Relaxed point defects in CoPS (P213)

Each is one defect in a periodic cell, named by the atoms that it adds and removes. Nearby atoms may have rearranged, and its site needn't be the most stable one. Unless it was free, the lattice is the bulk crystal's, which may come from another functional.

One interstitial P atom (Co32P33S32, charge +3), loosely relaxed in r2SCAN+rVV10:
97
Lattice="10.7797 0 0 0 10.7797 0 0 0 10.7797" pbc="T T T"
S 4.644 1.938 0.695
S 10.034 1.961 0.716
P 1.91 3.411 0.672
P 7.377 3.395 0.697
S 4.655 7.354 0.731
S 10.055 7.362 0.726
P 1.954 8.804 0.72
P 7.363 8.819 0.711
Co 1.317 1.327 1.33
Co 6.751 1.331 1.321
Co 9.41 4.05 1.333
Co 4.024 9.424 1.327
Co 9.412 9.436 1.331
Co 4.057 4.031 1.367
Co 1.351 6.744 1.365
Co 6.75 6.777 1.356
P 3.393 0.665 1.918
S 6.21 4.741 1.904
P 8.81 0.706 1.95
S 0.687 4.673 1.956
P 3.411 6.131 1.986
P 8.819 6.134 1.969
S 0.706 10.035 1.965
S 6.107 10.03 1.952
S 2.843 3.085 3.125
P 6.148 1.771 3.338
P 0.639 1.911 3.431
S 8.814 3.405 3.424
P 4.828 3.49 3.409
P 0.716 7.356 3.43
P 6.118 7.393 3.43
S 3.398 8.822 3.415
S 8.799 8.809 3.421
Co 4.033 1.306 4.012
Co 9.401 1.319 4.041
Co 9.427 6.728 4.037
Co 4.051 6.776 4.047
Co 1.27 4.06 4.082
Co 6.795 4.105 4.096
Co 1.315 9.413 4.056
Co 6.719 9.436 4.065
S 1.92 0.696 4.671
S 7.38 0.711 4.714
P 10.008 4.675 4.685
S 1.947 6.122 4.676
S 7.359 6.162 4.698
P 4.646 10.031 4.679
P 10.03 10.034 4.671
P 4.73 4.909 4.893
S 4.65 1.985 6.119
S 10.04 1.974 6.126
P 1.956 3.435 6.128
S 10.047 7.365 6.124
P 1.948 8.816 6.126
P 7.351 8.828 6.137
P 7.372 3.441 6.162
S 4.653 7.405 6.157
Co 1.348 1.367 6.747
Co 6.738 1.374 6.749
Co 9.41 4.066 6.737
Co 9.41 9.449 6.732
Co 4.014 9.463 6.736
Co 4.031 4.086 6.768
Co 1.349 6.754 6.758
Co 6.746 6.769 6.772
P 3.403 0.739 7.351
P 8.808 0.734 7.364
S 0.713 4.674 7.366
S 6.127 4.684 7.407
P 8.813 6.135 7.372
P 3.404 6.152 7.389
S 0.711 10.06 7.365
S 6.102 10.071 7.37
P 0.711 1.967 8.809
P 6.107 1.971 8.812
S 3.402 3.425 8.818
S 8.806 3.426 8.815
P 0.718 7.359 8.82
P 6.111 7.371 8.832
S 3.406 8.817 8.813
S 8.803 8.815 8.81
Co 4.037 1.339 9.409
Co 9.428 1.338 9.42
Co 1.321 4.038 9.432
Co 4.046 6.73 9.439
Co 9.438 6.733 9.429
Co 1.321 9.416 9.442
Co 6.716 9.427 9.445
Co 6.722 4.033 9.456
S 1.949 0.715 10.035
S 7.352 0.721 10.036
P 4.657 4.67 10.04
P 10.038 4.671 10.047
P 4.647 10.047 10.044
P 10.04 10.05 10.048
S 1.957 6.121 10.058
S 7.36 6.132 10.057

One interstitial P atom (Co32P33S32, charge +5), relaxed in r2SCAN+rVV10:
97
Lattice="10.7797 0 0 0 10.7797 0 0 0 10.7797" pbc="T T T"
S 4.683 1.953 0.706
S 10.064 1.956 0.709
P 1.963 3.41 0.699
P 7.375 3.405 0.736
S 4.677 7.356 0.727
S 10.059 7.354 0.69
P 1.976 8.816 0.705
P 7.367 8.811 0.706
Co 1.372 1.35 1.342
Co 4.042 4.038 1.325
Co 9.438 4.042 1.325
Co 6.755 6.742 1.34
Co 1.366 6.751 1.345
Co 4.043 9.426 1.326
Co 9.43 9.433 1.316
Co 6.766 1.352 1.35
P 3.436 0.701 1.932
P 8.829 0.717 1.947
P 3.428 6.109 1.936
P 8.834 6.111 1.925
S 0.732 10.053 1.946
S 6.135 4.647 1.98
S 0.731 4.655 1.955
S 6.128 10.052 1.951
S 3.424 3.259 3.268
P 0.694 7.429 3.314
P 0.736 1.914 3.398
P 6.163 1.954 3.414
S 8.873 3.384 3.388
P 6.166 7.391 3.363
S 3.44 8.808 3.402
S 8.831 8.821 3.392
Co 4.071 1.32 4.024
Co 9.466 1.324 4.02
Co 1.346 4.015 4.046
Co 9.501 6.748 4.001
Co 1.344 9.413 4.035
Co 6.729 9.414 4.038
Co 6.871 4.013 4.054
Co 4.056 6.706 4.083
S 7.502 6.18 4.575
S 1.983 0.701 4.656
S 7.38 0.704 4.652
P 10.049 4.652 4.659
S 1.855 6.252 4.727
P 4.679 10.045 4.656
P 10.056 10.045 4.654
P 3.368 4.656 4.75
P 5.462 5.174 5.143
S 10.054 1.938 6.111
S 4.672 1.964 6.097
P 7.43 3.351 6.127
S 10.047 7.369 6.115
P 1.956 8.846 6.128
P 7.345 8.814 6.094
P 1.851 3.355 6.173
S 4.602 7.424 6.166
Co 6.668 6.642 6.64
Co 6.76 1.334 6.736
Co 9.438 4.037 6.725
Co 4.021 4.1 6.704
Co 9.411 9.424 6.714
Co 4.031 9.469 6.73
Co 1.359 1.328 6.754
Co 1.337 6.765 6.775
P 8.819 6.093 7.337
P 3.428 0.739 7.359
P 8.813 0.706 7.359
S 6.159 4.584 7.423
S 0.715 4.68 7.387
P 3.388 6.171 7.429
S 6.111 10.039 7.358
S 0.708 10.057 7.367
P 0.72 1.947 8.825
P 6.127 1.936 8.817
S 3.413 3.42 8.812
S 8.818 3.398 8.816
P 6.109 7.334 8.819
P 0.717 7.367 8.836
S 3.413 8.825 8.815
S 8.803 8.798 8.795
Co 4.057 1.336 9.408
Co 9.441 1.319 9.414
Co 1.337 4.025 9.433
Co 4.053 6.723 9.439
Co 9.432 6.714 9.4
Co 1.33 9.42 9.436
Co 6.723 9.399 9.424
Co 6.734 4.016 9.46
S 1.973 0.715 10.046
S 7.366 0.702 10.049
P 10.049 4.65 10.043
S 7.367 6.096 10.039
P 4.664 10.047 10.045
P 10.044 10.041 10.038
P 4.669 4.657 10.055
S 1.965 6.112 10.058

One interstitial P atom (Co32P33S32, charge -1), loosely relaxed in r2SCAN+rVV10:
97
Lattice="10.7797 0 0 0 10.7797 0 0 0 10.7797" pbc="T T T"
S 4.717 1.888 0.599
S 10.056 1.98 0.725
P 1.965 3.416 0.691
P 7.362 3.427 0.723
S 4.694 7.36 0.7
S 10.06 7.366 0.744
P 1.974 8.803 0.734
P 7.365 8.82 0.725
Co 4.143 4.022 1.15
Co 1.349 1.347 1.33
Co 6.763 1.35 1.344
Co 9.415 4.062 1.337
Co 4.047 9.412 1.307
Co 9.426 9.458 1.337
Co 1.357 6.745 1.385
Co 6.759 6.757 1.353
P 3.417 0.651 1.899
S 6.12 4.682 1.943
P 8.825 0.744 1.97
S 0.694 4.663 1.982
P 3.405 6.022 2.026
P 8.811 6.132 1.978
S 0.729 10.063 1.97
S 6.124 10.05 1.965
S 3.644 2.808 2.857
P 0.75 2.028 3.434
P 6.126 1.964 3.422
S 8.774 3.433 3.421
P 0.69 7.403 3.427
P 6.129 7.381 3.42
S 3.423 8.815 3.407
S 8.815 8.843 3.421
P 3.117 4.553 3.628
Co 9.458 1.356 4.035
Co 9.401 6.762 4.043
Co 4.154 1.193 4.066
Co 6.709 4.037 4.056
Co 4.107 6.838 4.055
Co 6.743 9.42 4.056
Co 1.326 9.452 4.056
Co 1.161 4.153 4.165
S 7.387 0.733 4.661
S 1.976 0.752 4.656
P 9.927 4.705 4.703
S 7.355 6.147 4.666
P 4.686 9.993 4.687
P 10.053 10.08 4.665
P 4.779 4.814 4.841
S 1.844 6.233 4.779
S 4.666 1.984 6.091
S 10.045 1.997 6.119
P 7.347 3.435 6.123
P 1.94 3.457 6.118
S 10.028 7.387 6.139
P 7.358 8.829 6.122
P 1.96 8.851 6.131
S 4.654 7.402 6.161
Co 1.35 1.39 6.746
Co 6.751 1.373 6.744
Co 9.376 4.082 6.749
Co 4.024 9.452 6.743
Co 9.417 9.468 6.733
Co 4.018 4.078 6.773
Co 1.321 6.798 6.799
Co 6.744 6.773 6.769
P 3.42 0.747 7.326
P 8.813 0.752 7.354
S 0.703 4.691 7.391
S 6.12 4.681 7.38
P 3.405 6.15 7.382
P 8.796 6.142 7.379
S 0.72 10.086 7.37
S 6.113 10.07 7.358
P 0.73 1.984 8.812
P 6.129 1.973 8.796
S 3.409 3.417 8.796
S 8.816 3.431 8.822
P 6.119 7.374 8.828
S 3.415 8.818 8.812
S 8.815 8.827 8.814
P 0.725 7.372 8.857
Co 4.066 1.314 9.372
Co 9.449 1.346 9.422
Co 1.318 4.048 9.449
Co 6.739 4.038 9.429
Co 4.061 6.741 9.418
Co 9.439 6.74 9.442
Co 6.734 9.432 9.44
Co 1.331 9.429 9.457
S 1.973 0.728 10.034
S 7.371 0.732 10.043
P 4.681 4.689 9.975
P 4.664 10.038 10.036
P 10.045 4.671 10.064
S 1.972 6.121 10.083
S 7.361 6.124 10.059
P 10.052 10.064 10.057

One interstitial P atom (Co32P33S32, charge +2, atomic moments summing to 0.9 μB), loosely relaxed in r2SCAN+rVV10:
97
Lattice="10.7797 0 0 0 10.7797 0 0 0 10.7797" pbc="T T T"
P 2.202 3.191 0.591
P 0.822 4.706 0.586
S 4.705 1.935 0.713
S 10.066 1.965 0.725
P 7.339 3.409 0.717
S 4.66 7.354 0.712
S 10.027 7.386 0.73
P 1.974 8.828 0.711
P 7.352 8.819 0.72
Co 1.378 1.316 1.349
Co 4.08 4.042 1.314
Co 9.384 4.061 1.342
Co 1.342 6.744 1.331
Co 6.73 6.759 1.344
Co 4.034 9.429 1.322
Co 9.419 9.455 1.335
Co 6.764 1.35 1.355
P 3.448 0.702 1.963
P 8.819 0.736 1.97
S 6.121 4.671 1.967
P 3.429 6.102 1.954
P 8.749 6.161 1.977
S 0.724 10.045 1.973
S 6.117 10.054 1.963
S 0.367 4.923 2.546
P 0.742 1.955 3.421
P 6.12 1.959 3.421
S 3.42 3.413 3.407
P 6.108 7.363 3.415
S 3.423 8.809 3.41
S 8.798 8.83 3.421
S 8.778 3.418 3.454
P 0.711 7.4 3.463
Co 4.058 1.329 4.017
Co 9.45 1.34 4.029
Co 6.712 4.027 4.049
Co 4.046 6.722 4.014
Co 6.719 9.422 4.047
Co 1.362 3.993 4.117
Co 9.403 6.76 4.06
Co 1.341 9.427 4.051
P 4.653 4.657 4.647
S 1.977 0.717 4.658
S 7.36 0.722 4.657
P 9.986 4.663 4.742
S 1.971 6.124 4.684
S 7.334 6.12 4.663
P 4.66 10.048 4.651
P 10.049 10.056 4.661
S 4.67 1.96 6.099
S 10.058 1.958 6.117
P 1.988 3.393 6.141
P 7.344 3.414 6.115
S 4.669 7.359 6.093
S 10.046 7.368 6.122
P 1.974 8.813 6.109
P 7.355 8.816 6.107
Co 1.368 1.342 6.744
Co 6.752 1.353 6.738
Co 4.046 4.047 6.712
Co 1.357 6.749 6.739
Co 6.746 6.753 6.737
Co 4.037 9.437 6.711
Co 9.42 9.444 6.723
Co 9.402 4.039 6.751
P 3.435 0.716 7.337
P 8.814 0.721 7.345
S 0.712 4.656 7.334
S 6.116 4.664 7.348
P 3.44 6.115 7.326
P 8.795 6.127 7.345
S 0.727 10.046 7.349
S 6.117 10.052 7.349
P 0.738 1.921 8.785
P 6.131 1.948 8.8
S 3.471 3.397 8.762
S 8.784 3.368 8.777
P 0.707 7.378 8.778
P 6.133 7.366 8.791
S 3.437 8.811 8.787
S 8.809 8.82 8.801
Co 1.385 3.98 9.334
Co 4.073 1.316 9.4
Co 9.452 1.33 9.414
Co 6.736 4.017 9.429
Co 4.085 6.736 9.39
Co 9.427 6.748 9.406
Co 1.337 9.407 9.427
Co 6.733 9.417 9.433
S 2.06 6.181 9.931
S 1.981 0.679 10.025
S 7.37 0.715 10.048
P 4.688 4.654 10.024
P 9.93 4.715 10.002
S 7.344 6.122 10.042
P 4.672 10.039 10.038
P 10.052 10.049 10.047

One interstitial P atom (Co32P33S32, charge +4, atomic moments summing to 0.9 μB), loosely relaxed in r2SCAN+rVV10:
97
Lattice="10.7797 0 0 0 10.7797 0 0 0 10.7797" pbc="T T T"
S 4.682 1.951 0.706
S 10.063 1.957 0.708
P 1.963 3.408 0.696
P 7.374 3.406 0.734
S 4.679 7.353 0.726
S 10.057 7.356 0.693
P 1.976 8.814 0.705
P 7.366 8.808 0.71
Co 1.368 1.348 1.34
Co 4.04 4.037 1.321
Co 9.441 4.043 1.324
Co 6.757 6.74 1.345
Co 1.364 6.75 1.34
Co 4.043 9.426 1.324
Co 9.429 9.435 1.318
Co 6.765 1.351 1.354
P 3.435 0.698 1.931
P 8.827 0.718 1.949
P 3.423 6.11 1.934
P 8.833 6.112 1.929
S 0.732 10.052 1.947
S 6.132 4.644 1.979
S 0.731 4.656 1.951
S 6.128 10.049 1.955
S 3.405 3.244 3.256
P 0.688 7.427 3.318
P 0.734 1.914 3.399
P 6.157 1.954 3.417
S 8.879 3.386 3.386
P 6.162 7.381 3.378
S 3.438 8.81 3.402
S 8.828 8.82 3.396
Co 4.067 1.313 4.024
Co 9.467 1.322 4.021
Co 1.344 4.017 4.043
Co 6.864 3.999 4.037
Co 9.495 6.747 3.996
Co 1.343 9.414 4.034
Co 6.732 9.413 4.042
Co 4.032 6.714 4.058
S 7.495 6.171 4.597
S 1.98 0.699 4.658
S 7.375 0.706 4.655
P 3.371 4.64 4.743
P 10.047 4.654 4.658
S 1.859 6.255 4.713
P 4.679 10.041 4.659
P 10.056 10.045 4.656
P 5.453 5.125 5.102
S 10.05 1.942 6.111
S 4.668 1.962 6.098
P 7.415 3.367 6.131
S 4.627 7.422 6.15
S 10.051 7.369 6.115
P 1.96 8.841 6.126
P 7.354 8.816 6.106
P 1.855 3.354 6.177
Co 6.756 1.341 6.742
Co 9.435 4.042 6.725
Co 3.994 4.074 6.713
Co 6.718 6.7 6.699
Co 9.417 9.432 6.719
Co 4.025 9.462 6.73
Co 1.355 1.328 6.754
Co 1.343 6.767 6.771
P 8.819 6.104 7.346
P 3.428 0.733 7.358
P 8.811 0.711 7.358
S 6.147 4.612 7.426
S 0.715 4.681 7.382
P 3.402 6.169 7.412
S 6.113 10.045 7.358
S 0.711 10.055 7.367
P 0.721 1.948 8.823
P 6.129 1.942 8.818
S 3.415 3.418 8.815
S 8.817 3.403 8.814
P 6.12 7.344 8.82
P 0.721 7.366 8.832
S 3.418 8.82 8.813
S 8.808 8.801 8.799
Co 4.058 1.335 9.409
Co 9.443 1.321 9.413
Co 1.336 4.024 9.432
Co 4.058 6.722 9.435
Co 9.439 6.716 9.404
Co 1.334 9.419 9.436
Co 6.729 9.406 9.43
Co 6.739 4.011 9.459
S 1.974 0.715 10.045
P 10.05 4.653 10.042
S 7.368 6.098 10.044
P 4.667 10.046 10.044
P 10.047 10.043 10.04
S 7.366 0.706 10.051
P 4.673 4.656 10.052
S 1.969 6.111 10.052

One interstitial S atom (Co32P32S33, charge +2), loosely relaxed in r2SCAN+rVV10:
97
Lattice="10.7797 0 0 0 10.7797 0 0 0 10.7797" pbc="T T T"
S 4.72 1.778 0.621
P 1.709 3.343 0.629
S 10.025 1.957 0.693
P 7.345 3.398 0.686
S 4.7 7.372 0.67
S 10.075 7.388 0.693
P 1.962 8.835 0.692
P 7.376 8.854 0.696
S 3.674 4.224 0.814
Co 1.345 1.343 1.333
Co 6.762 1.339 1.336
Co 9.423 4.06 1.299
Co 1.354 6.777 1.337
Co 6.83 6.812 1.321
Co 4.022 9.437 1.305
Co 9.43 9.461 1.311
P 3.431 0.734 1.928
P 8.86 6.156 1.938
P 8.81 0.723 1.957
S 0.727 4.68 1.973
S 6.425 4.825 1.99
P 3.378 6.345 1.992
S 0.722 10.054 1.953
S 6.122 10.052 1.955
Co 4.5 4.66 2.604
P 0.688 1.939 3.42
P 6.089 1.969 3.383
S 8.802 3.411 3.409
P 0.706 7.358 3.417
P 6.14 7.399 3.416
S 3.414 8.82 3.403
S 8.804 8.822 3.396
S 3.255 3.321 3.658
Co 4.03 1.302 4.019
Co 9.42 1.327 4.013
Co 6.72 4.031 4.04
Co 9.426 6.732 4.011
Co 4.066 6.752 4.035
Co 1.321 9.411 4.033
Co 6.72 9.433 4.039
Co 1.262 4.012 4.092
S 1.944 0.693 4.645
S 7.339 0.734 4.638
P 4.658 10.039 4.649
P 10.033 10.047 4.643
P 10.001 4.667 4.658
S 1.935 6.106 4.66
S 7.345 6.13 4.66
P 4.63 4.636 4.756
S 4.65 1.939 6.105
S 10.028 1.965 6.095
P 1.909 3.416 6.141
P 7.339 3.405 6.102
S 4.659 7.357 6.102
S 10.034 7.362 6.094
P 1.949 8.804 6.092
P 7.346 8.822 6.097
Co 1.336 1.345 6.72
Co 6.735 1.352 6.72
Co 3.996 4.057 6.746
Co 9.383 4.055 6.712
Co 1.33 6.749 6.726
Co 6.737 6.757 6.731
Co 4.015 9.428 6.695
Co 9.407 9.443 6.702
P 3.401 0.703 7.318
P 8.796 0.724 7.327
S 6.11 4.672 7.335
P 3.387 6.133 7.323
P 8.795 6.129 7.334
S 0.709 10.046 7.332
S 6.1 10.052 7.334
S 0.673 4.671 7.352
P 0.7 1.943 8.771
P 6.112 1.937 8.776
S 3.37 3.374 8.762
S 8.787 3.414 8.785
P 0.706 7.366 8.78
P 6.123 7.379 8.785
S 3.408 8.799 8.769
S 8.8 8.818 8.783
Co 4.037 1.282 9.369
Co 9.427 1.332 9.39
Co 1.273 4.027 9.403
Co 6.716 4.018 9.418
Co 4.045 6.732 9.365
Co 9.43 6.739 9.391
Co 1.322 9.417 9.41
Co 6.719 9.433 9.418
P 4.687 4.697 9.759
S 1.955 0.707 10.014
S 7.36 0.719 10.025
P 10.007 4.677 10.017
S 1.939 6.133 10.019
S 7.365 6.139 10.029
P 4.646 10.033 10.018
P 10.042 10.053 10.022

One interstitial S atom (Co32P32S33, charge +4), loosely relaxed in r2SCAN+rVV10:
97
Lattice="10.7797 0 0 0 10.7797 0 0 0 10.7797" pbc="T T T"
S 4.683 2.003 0.739
P 7.35 3.443 0.737
S 4.679 7.389 0.735
S 10.062 2.065 0.786
P 1.987 3.459 0.754
P 7.355 8.838 0.753
P 2.04 8.87 0.827
S 10.147 7.44 0.891
Co 4.042 4.086 1.343
Co 1.393 1.405 1.394
Co 6.762 1.388 1.375
Co 9.411 4.108 1.357
Co 1.403 6.794 1.387
Co 6.756 6.768 1.36
Co 4.065 9.488 1.362
Co 9.437 9.532 1.455
P 3.454 0.777 1.996
P 8.807 0.823 2.032
S 0.741 4.708 1.99
S 6.111 4.685 1.978
P 3.46 6.145 1.987
P 8.732 6.098 2
S 6.128 10.093 1.983
S 0.778 10.117 2.071
P 6.122 1.997 3.44
S 3.432 3.45 3.428
S 8.812 3.461 3.439
P 6.114 7.39 3.424
S 3.442 8.843 3.448
S 8.799 8.865 3.441
P 0.749 2.012 3.453
P 0.762 7.397 3.458
Co 4.064 6.754 4.041
Co 9.447 6.761 4.006
Co 6.726 9.458 4.048
Co 4.067 1.368 4.051
Co 9.455 1.383 4.058
Co 1.351 4.067 4.066
Co 6.731 4.058 4.056
Co 1.359 9.458 4.086
S 7.349 6.139 4.647
S 1.987 0.764 4.688
S 7.361 0.76 4.676
P 4.668 4.681 4.668
P 10.062 4.688 4.662
S 1.997 6.134 4.665
P 4.668 10.088 4.68
P 10.066 10.105 4.666
S 4.675 1.994 6.124
S 10.065 1.998 6.122
P 1.987 3.439 6.113
P 7.35 3.438 6.115
S 4.664 7.385 6.113
S 10.057 7.38 6.079
P 1.981 8.848 6.126
P 7.32 8.836 6.081
Co 4.037 4.069 6.727
Co 9.422 4.069 6.722
Co 1.38 6.762 6.703
Co 6.726 6.761 6.726
Co 4.024 9.467 6.747
Co 9.423 9.463 6.696
Co 1.369 1.391 6.76
Co 6.75 1.381 6.756
P 8.803 0.763 7.341
S 0.732 4.663 7.347
P 3.448 6.125 7.339
P 8.77 6.096 7.253
P 3.434 0.761 7.362
S 6.109 4.675 7.358
S 0.726 10.094 7.357
S 6.103 10.082 7.358
S 8.582 8.652 8.552
P 0.82 7.177 8.713
P 0.759 2.023 8.809
P 6.122 1.98 8.819
S 3.432 3.443 8.811
S 8.805 3.433 8.799
P 6.079 7.351 8.803
S 3.428 8.825 8.834
Co 9.373 6.621 9.342
Co 4.067 1.359 9.43
Co 9.433 1.412 9.398
Co 6.725 4.035 9.444
Co 4.042 6.742 9.426
Co 6.721 9.431 9.448
Co 1.35 4.057 9.457
Co 1.358 9.476 9.505
P 10.215 8.543 9.765
S 7.328 6.09 10.034
S 7.36 0.741 10.059
S 2.034 0.801 10.082
P 10.057 4.62 10.073
P 4.664 4.67 10.057
S 2.001 6.123 10.104
P 4.669 10.086 10.076
S 10.262 10.486 10.368

One interstitial S atom (Co32P32S33, charge +3, atomic moments summing to 0.9 μB), relaxed in r2SCAN+rVV10:
97
Lattice="10.7797 0 0 0 10.7797 0 0 0 10.7797" pbc="T T T"
S 4.686 1.728 0.597
P 1.686 3.324 0.624
S 10.013 1.958 0.694
P 7.359 3.431 0.692
S 4.698 7.397 0.68
S 10.072 7.394 0.692
P 1.954 8.842 0.692
P 7.373 8.866 0.694
S 3.846 3.87 0.827
Co 1.324 1.332 1.338
Co 6.724 1.378 1.329
Co 9.439 4.064 1.298
Co 1.358 6.783 1.333
Co 6.825 6.826 1.323
Co 4.022 9.465 1.301
Co 9.419 9.47 1.31
P 8.862 6.16 1.937
P 3.376 0.725 1.973
P 8.793 0.731 1.956
S 0.756 4.684 1.975
S 6.42 4.839 1.991
P 3.363 6.41 2.007
S 0.708 10.049 1.957
S 6.119 10.071 1.956
Co 4.429 4.688 2.532
P 0.679 1.945 3.426
P 6.085 1.985 3.401
S 8.807 3.416 3.407
P 0.704 7.359 3.42
P 6.144 7.409 3.417
S 3.412 8.831 3.411
S 8.802 8.824 3.397
S 3.257 3.326 3.666
Co 4.025 1.306 4.031
Co 9.415 1.333 4.012
Co 6.72 4.041 4.049
Co 9.427 6.733 4.011
Co 4.066 6.755 4.023
Co 1.319 9.412 4.035
Co 6.72 9.443 4.04
Co 1.269 4.017 4.091
S 7.337 0.739 4.637
P 10.028 10.05 4.644
S 1.937 0.697 4.652
P 4.646 4.638 4.729
P 10.006 4.669 4.657
S 1.936 6.107 4.664
S 7.347 6.135 4.661
P 4.661 10.043 4.658
S 4.652 1.943 6.106
S 10.028 1.968 6.094
P 1.908 3.418 6.138
P 7.346 3.41 6.101
S 4.662 7.355 6.105
S 10.037 7.363 6.095
P 1.949 8.803 6.095
P 7.35 8.824 6.096
Co 1.335 1.346 6.723
Co 6.734 1.356 6.717
Co 4 4.059 6.733
Co 9.387 4.058 6.712
Co 1.333 6.748 6.733
Co 6.737 6.761 6.731
Co 4.017 9.425 6.701
Co 9.408 9.444 6.703
P 3.4 0.699 7.312
P 8.797 0.726 7.324
S 6.113 4.677 7.327
P 3.39 6.128 7.325
P 8.797 6.131 7.334
S 0.708 10.045 7.333
S 6.103 10.054 7.332
S 0.675 4.671 7.355
S 3.37 3.373 8.738
P 0.696 1.943 8.768
P 6.122 1.948 8.765
S 8.794 3.419 8.783
P 0.711 7.361 8.787
P 6.124 7.378 8.788
S 3.405 8.788 8.773
S 8.8 8.818 8.782
Co 4.037 1.293 9.364
Co 9.424 1.337 9.39
Co 1.284 4.022 9.406
Co 6.726 4.028 9.413
Co 4.04 6.716 9.393
Co 9.436 6.741 9.392
Co 1.322 9.413 9.41
Co 6.72 9.437 9.416
P 4.697 4.672 9.755
S 1.946 0.703 10.009
S 7.356 0.73 10.021
P 10.014 4.681 10.016
S 1.949 6.117 10.034
S 7.368 6.147 10.031
P 4.654 10.02 10.002
P 10.039 10.055 10.02

One interstitial S atom (Co32P32S33, charge +1, atomic moments summing to 0.9 μB), loosely relaxed in r2SCAN+rVV10:
97
Lattice="10.7797 0 0 0 10.7797 0 0 0 10.7797" pbc="T T T"
S 4.737 1.774 0.636
P 1.718 3.361 0.618
S 10.03 1.957 0.695
P 7.345 3.398 0.7
S 4.691 7.379 0.666
S 10.062 7.384 0.694
P 1.957 8.843 0.689
P 7.371 8.845 0.7
S 3.645 4.245 0.785
Co 6.77 1.325 1.346
Co 1.348 1.35 1.331
Co 9.429 4.054 1.295
Co 1.341 6.79 1.33
Co 6.823 6.804 1.321
Co 4.017 9.442 1.306
Co 9.427 9.46 1.312
P 3.437 0.738 1.933
P 8.844 6.139 1.936
P 8.815 0.723 1.96
S 0.727 4.683 1.967
S 6.411 4.799 1.998
P 3.353 6.385 2
S 6.122 10.043 1.961
S 0.721 10.059 1.951
Co 4.44 4.726 2.605
P 0.695 1.946 3.42
P 6.093 1.965 3.398
S 8.813 3.398 3.405
P 0.704 7.358 3.417
P 6.14 7.39 3.416
S 3.416 8.825 3.404
S 8.808 8.814 3.396
S 3.258 3.285 3.624
Co 4.038 1.283 4.034
Co 9.434 1.321 4.015
Co 9.425 6.722 4.009
Co 4.07 6.774 4.04
Co 1.323 9.414 4.031
Co 6.727 9.423 4.043
Co 1.272 4.016 4.089
Co 6.734 4.022 4.07
S 1.95 0.696 4.647
S 7.344 0.729 4.643
P 10.037 10.043 4.643
P 4.65 4.629 4.728
P 10.009 4.658 4.652
S 1.938 6.109 4.66
S 7.348 6.121 4.661
P 4.667 10.033 4.653
S 4.656 1.938 6.108
S 10.034 1.964 6.094
P 1.919 3.418 6.122
P 7.344 3.399 6.109
S 4.661 7.356 6.102
S 10.034 7.358 6.092
P 1.952 8.807 6.091
P 7.348 8.815 6.099
Co 1.342 1.348 6.722
Co 6.738 1.347 6.731
Co 3.997 4.057 6.727
Co 9.385 4.052 6.712
Co 1.331 6.755 6.724
Co 6.739 6.754 6.735
Co 4.019 9.427 6.699
Co 9.408 9.441 6.704
P 3.407 0.706 7.323
P 8.8 0.723 7.328
S 0.678 4.672 7.341
S 6.107 4.667 7.334
P 3.389 6.131 7.316
P 8.796 6.125 7.333
S 0.711 10.05 7.33
S 6.102 10.049 7.338
P 0.699 1.946 8.77
P 6.111 1.939 8.785
S 3.37 3.376 8.754
S 8.784 3.414 8.786
P 0.701 7.37 8.779
P 6.119 7.377 8.785
S 3.405 8.807 8.771
S 8.798 8.818 8.785
Co 4.041 1.282 9.376
Co 9.426 1.331 9.392
Co 1.265 4.029 9.388
Co 6.711 4.018 9.422
Co 4.041 6.738 9.355
Co 9.424 6.738 9.39
Co 1.319 9.425 9.407
Co 6.719 9.432 9.421
P 4.67 4.705 9.762
S 1.956 0.714 10.017
S 7.36 0.717 10.031
P 10.005 4.676 10.016
S 1.933 6.136 10.013
S 7.357 6.135 10.032
P 4.645 10.038 10.024
P 10.04 10.053 10.024
